Relaxed structures: Fm-3m CoSi2(110) on Fm-3m NiSi2(110)

1 cell of CoSi2(110) on 1 of NiSi2(110), with [1-10] along [1-10]; the film is strained by +1.2% and +1.2% in the plane and −1.2% along its normal. The learned potential PET-MAD placed the film on the substrate, for up to three pairs of terminations. DFT then relaxed up to 6 Å on each side of the interface, with the rest of the substrate held and the rest of the film rigid, and the same atoms of each slab alone.

The interface (7 Co, 7 Ni and 28 Si atoms), relaxed in r2SCAN+rVV10:
42
Lattice="3.8004 0 0 0 5.3745 0 0 0 38.4" pbc="T T F"
Si 1.904 1.429 7.073
Si 1.905 3.952 7.071
Ni 0.003 0.004 7.182
Si 0.003 1.353 8.97
Si 0.002 4.027 8.968
Ni 1.902 2.69 9.121
Ni 0 0.001 10.913
Si 1.901 1.33 10.919
Si 1.9 4.046 10.921
Si 0 1.344 12.798
Ni 1.9 2.687 12.798
Si 0 4.031 12.798
Si 1.9 1.34 14.694
Si 1.9 4.032 14.695
Ni 0 5.374 14.683
Si 0 1.353 16.59
Ni 1.9 2.686 16.558
Si 0 4.018 16.59
Ni 0 5.372 18.418
Si 1.9 1.339 18.502
Si 1.9 4.03 18.502
Co 1.9 2.684 20.296
Si 0 1.362 20.38
Si 0 4.006 20.38
Si 1.9 1.329 22.214
Si 1.9 4.038 22.214
Co 0 5.371 22.179
Co 1.9 2.684 24.049
Si 0 1.365 24.056
Si 0 4.002 24.056
Si 1.899 1.319 25.907
Si 1.9 4.048 25.907
Co 0 5.37 25.907
Si 3.8 1.363 27.739
Si 3.8 4.008 27.74
Co 1.898 2.684 27.76
Si 1.9 1.329 29.606
Si 1.901 4.043 29.606
Co 3.8 5.373 29.61
Si 3.798 1.439 31.36
Co 1.897 2.686 31.411
Si 3.799 3.93 31.354

The strained slab of Fm-3m CoSi2(110) alone (7 Co and 14 Si atoms), relaxed in r2SCAN+rVV10:
21
Lattice="3.8004 0 0 0 5.3745 0 0 0 25.6" pbc="T T F"
Co 1.902 2.676 7.227
Si 0.002 1.391 7.34
Si 0.001 3.962 7.34
Si 1.902 1.327 9.094
Si 1.902 4.026 9.095
Co 0.002 5.364 9.087
Co 1.902 2.676 10.941
Si 0.002 1.363 10.96
Si 0.002 3.989 10.96
Si 1.901 1.312 12.802
Si 1.902 4.041 12.802
Co 0.002 5.363 12.802
Si 0.001 1.356 14.634
Si 0.001 4.001 14.635
Co 1.9 2.676 14.655
Si 1.902 1.322 16.501
Si 1.903 4.036 16.501
Co 0.002 5.365 16.505
Si 0.001 3.923 18.249
Si 3.8 1.431 18.255
Co 1.899 2.678 18.306
